Relaxed surfaces of TmRhAl (Pnma)

Miller indices refer to the conventional cell with roughly a = 6.8 Å, b = 4.1 Å, c = 7.9 Å. A slab's termination, or an adsorbate's site, needn't be the most stable one. Unless it was free, the lattice is the bulk crystal's, which may come from another functional.

A (101) slab (8 Al, 8 Rh and 8 Tm atoms), relaxed in RPBE:
24
Lattice="4.1979 0 0 0 10.5383 0 0 0 24.2365" pbc="T T F"
Tm 3.148 10.121 7.726
Rh 1.049 7.995 7.799
Tm 1.049 5.21 8.065
Al 3.148 2.746 8.512
Rh 1.049 1.239 8.887
Al 3.148 7.358 9.05
Al 1.049 9.317 9.909
Rh 3.148 4.857 9.974
Al 1.049 3.285 10.535
Tm 3.148 0.933 10.999
Tm 1.049 6.515 11.358
Rh 3.148 8.588 11.366
Rh 1.049 1.95 12.871
Tm 3.148 4.024 12.879
Tm 1.049 9.605 13.237
Al 3.148 7.253 13.702
Al 3.148 1.221 14.327
Rh 1.049 5.681 14.263
Al 1.049 3.181 15.187
Rh 3.148 9.299 15.35
Al 1.049 7.792 15.725
Tm 3.148 5.328 16.171
Rh 3.148 2.543 16.438
Tm 1.049 0.417 16.511

A (101) slab with H added as an adsorbate (16 Al, 1 H, 16 Rh and 16 Tm atoms), relaxed in RPBE with the first 28 atoms held:
49
Lattice="8.3957 0 0 0 10.5383 0 0 0 24.2365" pbc="T T F"
Rh 1.049 7.995 6.549
Rh 5.247 7.995 6.549
Tm 3.148 10.121 6.476
Tm 7.346 10.121 6.476
Tm 1.049 5.21 6.815
Tm 5.247 5.21 6.815
Al 3.148 2.746 7.262
Al 7.346 2.746 7.262
Rh 1.049 1.239 7.637
Rh 5.247 1.239 7.637
Al 3.148 7.358 7.8
Al 7.346 7.358 7.8
Rh 3.148 4.857 8.724
Rh 7.346 4.857 8.724
Al 1.049 9.317 8.659
Al 5.247 9.317 8.659
Al 1.049 3.285 9.285
Al 5.247 3.285 9.285
Tm 3.148 0.933 9.749
Tm 7.346 0.933 9.749
Tm 1.049 6.515 10.108
Tm 5.247 6.515 10.108
Rh 3.148 8.588 10.116
Rh 7.346 8.588 10.116
Rh 1.049 1.95 11.621
Rh 5.247 1.95 11.621
Tm 3.148 4.024 11.629
Tm 7.346 4.024 11.629
Tm 1.032 9.601 11.978
Tm 5.264 9.601 11.978
Al 3.148 7.229 12.426
Al 7.346 7.264 12.455
Al 3.149 1.219 13.021
Rh 1.044 5.715 13.017
Rh 5.252 5.716 13.017
Al 7.346 1.202 13.088
Al 1.053 3.203 13.913
Al 5.243 3.204 13.914
Rh 3.148 9.292 14.015
Rh 7.346 9.302 14.123
Al 1.041 7.825 14.483
Al 5.255 7.825 14.482
Tm 3.148 5.337 14.909
Tm 7.346 5.344 14.916
Rh 7.346 2.549 15.145
Rh 3.148 2.516 15.169
Tm 1.138 0.429 15.278
Tm 5.158 0.429 15.277
H 3.135 1.436 16.531

A (101) slab with H added as an adsorbate (16 Al, 1 H, 16 Rh and 16 Tm atoms), relaxed in RPBE with the first 28 atoms held:
49
Lattice="8.3957 0 0 0 10.5383 0 0 0 24.2365" pbc="T T F"
Rh 1.049 7.995 6.549
Rh 5.247 7.995 6.549
Tm 3.148 10.121 6.476
Tm 7.346 10.121 6.476
Tm 1.049 5.21 6.815
Tm 5.247 5.21 6.815
Al 3.148 2.746 7.262
Al 7.346 2.746 7.262
Rh 1.049 1.239 7.637
Rh 5.247 1.239 7.637
Al 3.148 7.358 7.8
Al 7.346 7.358 7.8
Rh 3.148 4.857 8.724
Rh 7.346 4.857 8.724
Al 1.049 9.317 8.659
Al 5.247 9.317 8.659
Al 1.049 3.285 9.285
Al 5.247 3.285 9.285
Tm 3.148 0.933 9.749
Tm 7.346 0.933 9.749
Tm 1.049 6.515 10.108
Tm 5.247 6.515 10.108
Rh 3.148 8.588 10.116
Rh 7.346 8.588 10.116
Rh 1.049 1.95 11.621
Rh 5.247 1.95 11.621
Tm 3.148 4.024 11.629
Tm 7.346 4.024 11.629
Tm 1.049 9.604 11.999
Tm 5.247 9.61 11.978
Al 3.155 7.255 12.463
Al 7.34 7.255 12.463
Rh 1.049 5.68 12.848
Rh 5.247 5.71 13.043
Al 3.156 1.227 13.07
Al 7.338 1.227 13.07
Al 1.049 3.188 13.888
Al 5.247 3.236 13.964
Rh 3.136 9.3 14.097
Rh 7.358 9.3 14.097
Al 1.049 7.83 14.5
Al 5.247 7.813 14.469
Tm 3.024 5.383 14.922
Tm 7.471 5.383 14.922
Tm 5.247 0.441 15.226
Tm 1.049 0.455 15.243
Rh 3.126 2.587 15.164
Rh 7.368 2.587 15.164
H 1.049 6.519 15.753

A (101) slab with H added as an adsorbate (16 Al, 1 H, 16 Rh and 16 Tm atoms), relaxed in RPBE with the first 28 atoms held:
49
Lattice="8.3957 0 0 0 10.5383 0 0 0 24.2365" pbc="T T F"
Rh 1.049 7.995 6.549
Rh 5.247 7.995 6.549
Tm 3.148 10.121 6.476
Tm 7.346 10.121 6.476
Tm 1.049 5.21 6.815
Tm 5.247 5.21 6.815
Al 3.148 2.746 7.262
Al 7.346 2.746 7.262
Rh 1.049 1.239 7.637
Rh 5.247 1.239 7.637
Al 3.148 7.358 7.8
Al 7.346 7.358 7.8
Rh 3.148 4.857 8.724
Rh 7.346 4.857 8.724
Al 1.049 9.317 8.659
Al 5.247 9.317 8.659
Al 1.049 3.285 9.285
Al 5.247 3.285 9.285
Tm 3.148 0.933 9.749
Tm 7.346 0.933 9.749
Tm 1.049 6.515 10.108
Tm 5.247 6.515 10.108
Rh 3.148 8.588 10.116
Rh 7.346 8.588 10.116
Rh 1.049 1.95 11.621
Rh 5.247 1.95 11.621
Tm 3.148 4.024 11.629
Tm 7.346 4.024 11.629
Tm 1.055 9.594 11.988
Tm 5.242 9.594 11.988
Al 3.148 7.278 12.44
Al 7.346 7.253 12.451
Rh 1.061 5.736 13.035
Rh 5.236 5.736 13.035
Al 3.148 1.198 13.072
Al 7.346 1.221 13.054
Al 1.054 3.208 13.925
Al 5.243 3.208 13.925
Rh 7.346 9.327 14.113
Rh 3.148 9.175 14.357
Al 0.992 7.805 14.511
Al 5.305 7.805 14.511
Tm 7.346 5.321 14.921
Tm 3.148 5.383 14.934
Tm 1.054 0.437 15.245
Tm 5.243 0.437 15.245
Rh 7.346 2.543 15.161
Rh 3.148 2.562 15.167
H 3.148 7.892 15.464

A (101) slab with CH3 added as an adsorbate (16 Al, 1 C, 3 H, 16 Rh and 16 Tm atoms), relaxed in RPBE with the first 28 atoms held:
52
Lattice="8.3957 0 0 0 10.5383 0 0 0 24.2365" pbc="T T F"
Rh 1.049 7.995 6.549
Rh 5.247 7.995 6.549
Tm 3.148 10.121 6.476
Tm 7.346 10.121 6.476
Tm 1.049 5.21 6.815
Tm 5.247 5.21 6.815
Al 3.148 2.746 7.262
Al 7.346 2.746 7.262
Rh 1.049 1.239 7.637
Rh 5.247 1.239 7.637
Al 3.148 7.358 7.8
Al 7.346 7.358 7.8
Rh 3.148 4.857 8.724
Rh 7.346 4.857 8.724
Al 1.049 9.317 8.659
Al 5.247 9.317 8.659
Al 1.049 3.285 9.285
Al 5.247 3.285 9.285
Tm 3.148 0.933 9.749
Tm 7.346 0.933 9.749
Tm 1.049 6.515 10.108
Tm 5.247 6.515 10.108
Rh 3.148 8.588 10.116
Rh 7.346 8.588 10.116
Rh 1.049 1.95 11.621
Rh 5.247 1.95 11.621
Tm 3.148 4.024 11.629
Tm 7.346 4.024 11.629
Tm 1.049 9.586 12.018
Tm 5.247 9.609 11.968
Al 3.143 7.252 12.469
Al 7.352 7.253 12.469
Rh 1.05 5.684 12.933
Rh 5.248 5.697 13.021
Al 3.154 1.228 13.059
Al 7.341 1.229 13.06
Al 1.05 3.216 13.903
Al 5.249 3.207 13.934
Rh 3.136 9.312 14.075
Rh 7.358 9.314 14.075
Al 5.248 7.822 14.451
Al 1.048 7.782 14.57
Tm 3.12 5.361 14.905
Tm 7.38 5.364 14.907
Tm 5.248 0.418 15.224
Tm 1.049 0.48 15.221
Rh 3.142 2.581 15.158
Rh 7.355 2.581 15.159
C 1.026 6.887 16.534
H 1.825 6.225 16.933
H 0.095 6.431 16.938
H 1.127 7.812 17.124

A (101) slab with CH3 added as an adsorbate (16 Al, 1 C, 3 H, 16 Rh and 16 Tm atoms), relaxed in RPBE with the first 28 atoms held:
52
Lattice="8.3957 0 0 0 10.5383 0 0 0 24.2365" pbc="T T F"
Rh 1.049 7.995 6.549
Rh 5.247 7.995 6.549
Tm 3.148 10.121 6.476
Tm 7.346 10.121 6.476
Tm 1.049 5.21 6.815
Tm 5.247 5.21 6.815
Al 3.148 2.746 7.262
Al 7.346 2.746 7.262
Rh 1.049 1.239 7.637
Rh 5.247 1.239 7.637
Al 3.148 7.358 7.8
Al 7.346 7.358 7.8
Rh 3.148 4.857 8.724
Rh 7.346 4.857 8.724
Al 1.049 9.317 8.659
Al 5.247 9.317 8.659
Al 1.049 3.285 9.285
Al 5.247 3.285 9.285
Tm 3.148 0.933 9.749
Tm 7.346 0.933 9.749
Tm 1.049 6.515 10.108
Tm 5.247 6.515 10.108
Rh 3.148 8.588 10.116
Rh 7.346 8.588 10.116
Rh 1.049 1.95 11.621
Rh 5.247 1.95 11.621
Tm 3.148 4.024 11.629
Tm 7.346 4.024 11.629
Tm 1.049 9.603 11.987
Tm 5.246 9.6 11.972
Al 3.146 7.239 12.444
Al 7.348 7.264 12.449
Rh 1.054 5.705 13.039
Rh 5.248 5.721 13.006
Al 3.139 1.237 13.067
Al 7.354 1.198 13.057
Al 1.051 3.192 13.908
Al 5.195 3.214 13.913
Rh 3.137 9.312 14.046
Rh 7.344 9.301 14.113
Al 1.046 7.827 14.487
Al 5.235 7.826 14.468
Tm 3.144 5.309 14.918
Tm 7.32 5.35 14.906
Rh 7.302 2.559 15.114
Tm 5.239 0.423 15.211
Rh 3.103 2.526 15.25
Tm 1.089 0.46 15.329
C 2.421 1.613 17.197
H 2.617 0.538 17.425
H 1.36 1.811 17.473
H 3.004 2.162 17.951

A (101) slab with CH3 added as an adsorbate (16 Al, 1 C, 3 H, 16 Rh and 16 Tm atoms), relaxed in RPBE with the first 28 atoms held:
52
Lattice="8.3957 0 0 0 10.5383 0 0 0 24.2365" pbc="T T F"
Rh 1.049 7.995 6.549
Rh 5.247 7.995 6.549
Tm 3.148 10.121 6.476
Tm 7.346 10.121 6.476
Tm 1.049 5.21 6.815
Tm 5.247 5.21 6.815
Al 3.148 2.746 7.262
Al 7.346 2.746 7.262
Rh 1.049 1.239 7.637
Rh 5.247 1.239 7.637
Al 3.148 7.358 7.8
Al 7.346 7.358 7.8
Rh 3.148 4.857 8.724
Rh 7.346 4.857 8.724
Al 1.049 9.317 8.659
Al 5.247 9.317 8.659
Al 1.049 3.285 9.285
Al 5.247 3.285 9.285
Tm 3.148 0.933 9.749
Tm 7.346 0.933 9.749
Tm 1.049 6.515 10.108
Tm 5.247 6.515 10.108
Rh 3.148 8.588 10.116
Rh 7.346 8.588 10.116
Rh 1.049 1.95 11.621
Rh 5.247 1.95 11.621
Tm 3.148 4.024 11.629
Tm 7.346 4.024 11.629
Tm 1.061 9.6 11.976
Tm 5.235 9.6 11.976
Al 7.346 7.229 12.429
Al 3.148 7.267 12.455
Al 7.346 1.232 13.037
Rh 1.054 5.717 13.016
Rh 5.243 5.716 13.016
Al 3.148 1.195 13.076
Al 1.028 3.201 13.914
Al 5.267 3.2 13.914
Rh 7.346 9.302 14.01
Rh 3.148 9.302 14.121
Al 1.052 7.83 14.477
Al 5.244 7.829 14.477
Tm 3.148 5.337 14.913
Tm 7.346 5.328 14.902
Rh 3.147 2.545 15.125
Rh 7.346 2.51 15.218
Tm 0.974 0.439 15.269
Tm 5.323 0.441 15.27
C 7.335 1.407 17.177
H 6.465 0.794 17.514
H 8.19 0.772 17.51
H 7.345 2.255 17.88
